Relaxed structures from a DFT study of the reaction Ge2H6(g) → GeH3* + GeH3* (dissociative adsorption) at the two atoms of one dimer (bare Si and bare Si) on otherwise H-covered Si(001)-2×1, with one Ge atom just under the site

They can include metastable forms and reference structures, such as a clean host or a free molecule. Learned potentials proposed many of the starting structures, and made any amorphous part.

A slab (Ge3H52Si111), relaxed in r2SCAN+rVV10 with the first 64 atoms held:
166
Lattice="15.3748 0 0 0 15.3748 0 0 0 27.5" pbc="T T F"
H 1.922 0.789 6
H 5.766 0.789 6
H 9.609 0.789 6
H 13.453 0.789 6
H 1.922 3.055 6
H 5.766 3.055 6
H 9.609 3.055 6
H 13.453 3.055 6
H 1.922 4.633 6
H 5.766 4.633 6
H 9.609 4.633 6
H 13.453 4.633 6
H 1.922 6.899 6
H 5.766 6.899 6
H 9.609 6.899 6
H 13.453 6.899 6
H 1.922 8.476 6
H 5.766 8.476 6
H 9.609 8.476 6
H 13.453 8.476 6
H 1.922 10.742 6
H 5.766 10.742 6
H 9.609 10.742 6
H 13.453 10.742 6
H 1.922 12.32 6
H 5.766 12.32 6
H 9.609 12.32 6
H 13.453 12.32 6
H 1.922 14.586 6
H 5.766 14.586 6
H 9.609 14.586 6
H 13.453 14.586 6
Si 1.922 1.922 6.968
Si 5.766 1.922 6.968
Si 9.609 1.922 6.968
Si 13.453 1.922 6.968
Si 1.922 5.766 6.968
Si 5.766 5.766 6.968
Si 9.609 5.766 6.968
Si 13.453 5.766 6.968
Si 1.922 9.609 6.968
Si 5.766 9.609 6.968
Si 9.609 9.609 6.968
Si 13.453 9.609 6.968
Si 1.922 13.453 6.968
Si 5.766 13.453 6.968
Si 9.609 13.453 6.968
Si 13.453 13.453 6.968
Si 0 1.922 8.327
Si 3.844 1.922 8.327
Si 7.687 1.922 8.327
Si 11.531 1.922 8.327
Si 0 5.766 8.327
Si 3.844 5.766 8.327
Si 7.687 5.766 8.327
Si 11.531 5.766 8.327
Si 0 9.609 8.327
Si 3.844 9.609 8.327
Si 7.687 9.609 8.327
Si 11.531 9.609 8.327
Si 0 13.453 8.327
Si 3.844 13.453 8.327
Si 7.687 13.453 8.327
Si 11.531 13.453 8.327
Si 3.88 0 9.686
Si 7.657 0 9.685
Si 11.564 0 9.682
Si 15.343 0.001 9.681
Si 3.874 3.843 9.683
Si 7.654 3.843 9.682
Si 11.568 3.84 9.679
Si 15.338 3.845 9.686
Si 3.874 7.689 9.684
Si 7.66 7.687 9.687
Si 11.568 7.689 9.683
Si 15.34 7.688 9.685
Si 3.876 11.53 9.687
Si 7.651 11.531 9.683
Si 11.561 11.53 9.684
Si 15.337 11.53 9.686
Si 9.613 3.831 10.946
Si 1.923 0.004 10.956
Si 9.611 -0.001 10.96
Si 1.92 3.846 10.959
Si 1.921 7.691 10.96
Si 9.616 7.687 10.961
Si 1.919 11.531 10.959
Si 9.603 11.531 10.956
Si 5.77 0.001 11.131
Si 13.455 0.001 11.119
Si 5.763 3.84 11.124
Si 13.449 3.85 11.132
Si 5.765 7.693 11.121
Si 13.454 7.686 11.129
Si 5.766 11.531 11.131
Si 13.447 11.524 11.13
Si 1.923 1.925 12.274
Si 9.617 1.92 12.275
Si 1.913 5.769 12.276
Si 9.671 5.751 12.251
Si 1.919 9.612 12.28
Si 9.641 9.61 12.28
Si 1.919 13.457 12.27
Si 9.614 13.45 12.272
Si 5.771 1.925 12.536
Si 13.455 1.921 12.52
Si 5.736 5.771 12.51
Si 13.434 5.77 12.54
Si 5.765 9.605 12.537
Si 13.43 9.603 12.534
Si 5.769 13.452 12.534
Si 13.451 13.456 12.516
Si 0.108 1.924 13.765
Si 3.736 1.925 13.77
Si 7.808 1.916 13.774
Si 11.433 1.925 13.766
Ge 7.802 5.733 13.755
Si 0.097 5.767 13.765
Si 3.724 5.769 13.773
Si 11.417 5.84 13.804
Si 11.415 9.531 13.806
Si 0.093 9.61 13.759
Si 3.731 9.617 13.782
Si 7.805 9.637 13.775
Si 11.429 13.446 13.763
Si 0.103 13.459 13.758
Si 3.731 13.459 13.764
Si 7.805 13.451 13.771
Si 8.745 7.702 14.715
Si 0.714 0.002 14.984
Si 3.122 0.003 14.987
Si 0.711 3.848 14.986
Si 3.12 3.845 14.989
Si 8.462 3.809 15.01
Si 10.865 3.863 14.977
Si 0.694 7.691 14.985
Si 3.099 7.692 14.984
Si 0.695 11.534 14.976
Si 3.099 11.547 14.983
Si 8.454 11.543 14.991
Si 10.86 11.507 14.973
Si 8.419 15.369 14.989
Si 10.827 15.372 14.982
Si 11.041 7.687 15.279
H 0.179 0 16.378
H 0.179 3.844 16.381
H 7.911 3.838 16.399
H 11.388 3.839 16.377
H 3.657 3.851 16.384
H 5.989 6.345 16.411
H 0.172 7.692 16.383
H 3.616 7.685 16.388
H 8.08 7.679 16.394
H 0.166 11.539 16.372
H 7.92 11.533 16.387
H 11.368 11.536 16.378
H 3.605 11.573 16.388
H 3.657 15.373 16.381
H 7.884 15.371 16.384
H 11.361 15.37 16.377
H 5.535 10.082 16.599
Ge 6.829 7.25 17.3
Ge 5.837 9.352 17.895
H 7.497 6.453 18.414
H 4.561 9.111 18.688
H 6.842 10.137 18.725

A slab (Ge3H52Si111), relaxed in r2SCAN+rVV10 with the first 64 atoms held:
166
Lattice="15.3748 0 0 0 15.3748 0 0 0 27.5" pbc="T T F"
H 1.922 0.789 6
H 5.766 0.789 6
H 9.609 0.789 6
H 13.453 0.789 6
H 1.922 3.055 6
H 5.766 3.055 6
H 9.609 3.055 6
H 13.453 3.055 6
H 1.922 4.633 6
H 5.766 4.633 6
H 9.609 4.633 6
H 13.453 4.633 6
H 1.922 6.899 6
H 5.766 6.899 6
H 9.609 6.899 6
H 13.453 6.899 6
H 1.922 8.476 6
H 5.766 8.476 6
H 9.609 8.476 6
H 13.453 8.476 6
H 1.922 10.742 6
H 5.766 10.742 6
H 9.609 10.742 6
H 13.453 10.742 6
H 1.922 12.32 6
H 5.766 12.32 6
H 9.609 12.32 6
H 13.453 12.32 6
H 1.922 14.586 6
H 5.766 14.586 6
H 9.609 14.586 6
H 13.453 14.586 6
Si 1.922 1.922 6.968
Si 5.766 1.922 6.968
Si 9.609 1.922 6.968
Si 13.453 1.922 6.968
Si 1.922 5.766 6.968
Si 5.766 5.766 6.968
Si 9.609 5.766 6.968
Si 13.453 5.766 6.968
Si 1.922 9.609 6.968
Si 5.766 9.609 6.968
Si 9.609 9.609 6.968
Si 13.453 9.609 6.968
Si 1.922 13.453 6.968
Si 5.766 13.453 6.968
Si 9.609 13.453 6.968
Si 13.453 13.453 6.968
Si 0 1.922 8.327
Si 3.844 1.922 8.327
Si 7.687 1.922 8.327
Si 11.531 1.922 8.327
Si 0 5.766 8.327
Si 3.844 5.766 8.327
Si 7.687 5.766 8.327
Si 11.531 5.766 8.327
Si 0 9.609 8.327
Si 3.844 9.609 8.327
Si 7.687 9.609 8.327
Si 11.531 9.609 8.327
Si 0 13.453 8.327
Si 3.844 13.453 8.327
Si 7.687 13.453 8.327
Si 11.531 13.453 8.327
Si 3.879 0 9.686
Si 7.657 0.001 9.684
Si 11.566 0 9.683
Si 15.345 0 9.682
Si 3.871 3.842 9.683
Si 7.653 3.843 9.683
Si 11.566 3.842 9.683
Si 15.335 3.845 9.687
Si 3.873 7.689 9.683
Si 7.661 7.687 9.686
Si 11.568 7.688 9.685
Si 15.338 7.688 9.685
Si 3.875 11.531 9.684
Si 7.653 11.532 9.681
Si 11.567 11.531 9.683
Si 15.338 11.529 9.686
Si 9.608 11.536 10.95
Si 1.924 0 10.958
Si 9.612 0.001 10.957
Si 1.917 3.844 10.958
Si 9.609 3.838 10.952
Si 1.919 7.688 10.958
Si 9.616 7.686 10.963
Si 1.92 11.53 10.959
Si 5.77 0 11.129
Si 13.457 0.001 11.121
Si 5.761 3.838 11.121
Si 13.447 3.853 11.136
Si 5.766 7.69 11.118
Si 13.454 7.687 11.134
Si 5.766 11.533 11.124
Si 13.45 11.522 11.133
Si 1.923 1.922 12.274
Si 9.618 1.922 12.273
Si 1.909 5.766 12.274
Si 9.658 5.757 12.268
Si 1.92 9.609 12.276
Si 9.653 9.616 12.271
Si 1.924 13.453 12.274
Si 9.614 13.453 12.269
Si 5.769 1.923 12.533
Si 13.456 1.921 12.522
Si 5.73 5.767 12.507
Si 13.43 5.773 12.549
Si 5.762 9.607 12.524
Si 13.435 9.603 12.544
Si 5.77 13.451 12.531
Si 13.458 13.454 12.519
Si 7.808 9.655 13.745
Si 0.109 1.922 13.766
Si 3.735 1.922 13.769
Si 7.806 1.914 13.768
Si 11.431 1.927 13.767
Ge 7.78 5.729 13.775
Si 0.099 5.769 13.77
Si 3.72 5.765 13.766
Si 11.41 5.844 13.815
Si 11.417 9.532 13.812
Si 0.104 9.607 13.767
Si 3.734 9.61 13.77
Si 0.11 13.452 13.766
Si 3.736 13.453 13.768
Si 7.805 13.452 13.768
Si 11.43 13.451 13.756
Si 8.706 7.717 14.71
Si 0.718 0 14.985
Si 3.126 0 14.987
Si 0.712 3.845 14.986
Si 3.12 3.843 14.987
Si 8.454 3.799 15.015
Si 10.858 3.863 14.982
Si 0.715 7.688 14.991
Si 3.123 7.688 14.987
Si 0.716 11.529 14.985
Si 3.124 11.532 14.988
Si 8.449 11.543 14.989
Si 10.858 11.515 14.968
Si 8.418 15.37 14.986
Si 10.826 15.373 14.98
Si 11.005 7.692 15.282
H 7.757 7.853 16.229
H 0.184 -0.001 16.38
H 3.661 0 16.381
H 0.18 3.84 16.382
H 3.659 3.85 16.38
H 7.901 3.8 16.403
H 11.38 3.836 16.383
H 0.186 7.69 16.387
H 3.67 7.684 16.379
H 0.185 11.533 16.381
H 3.661 11.531 16.382
H 7.893 11.516 16.378
H 11.383 11.562 16.367
H 7.882 15.371 16.38
H 11.359 15.367 16.375
H 8.794 6.071 17.595
Ge 8.065 7.396 17.742
H 10.048 9.956 17.696
H 6.647 7.171 18.269
Ge 9.29 9.194 18.762
H 8.289 10.099 19.466
H 10.247 8.594 19.778
